Relaxed surfaces of C3Zr4Au2 (P-3m1)

Miller indices refer to the conventional cell with roughly a = 3.4 Å, c = 14.3 Å. A slab's termination, or an adsorbate's site, needn't be the most stable one. Unless it was free, the lattice is the bulk crystal's, which may come from another functional.

A (0001) slab (2 Au, 3 C and 4 Zr atoms), relaxed in r2SCAN:
9
Lattice="3.3673 0 0 -1.6836 2.9162 0 0 0 27.1455" pbc="T T F"
Au 1.684 0.972 7.543
Zr 0 0 9.652
C 0 1.944 10.789
Zr 1.684 0.972 12.276
C 0 0 13.573
Zr 0 1.944 14.869
C 1.684 0.972 16.357
Zr 0 0 17.494
Au 0 1.944 19.603
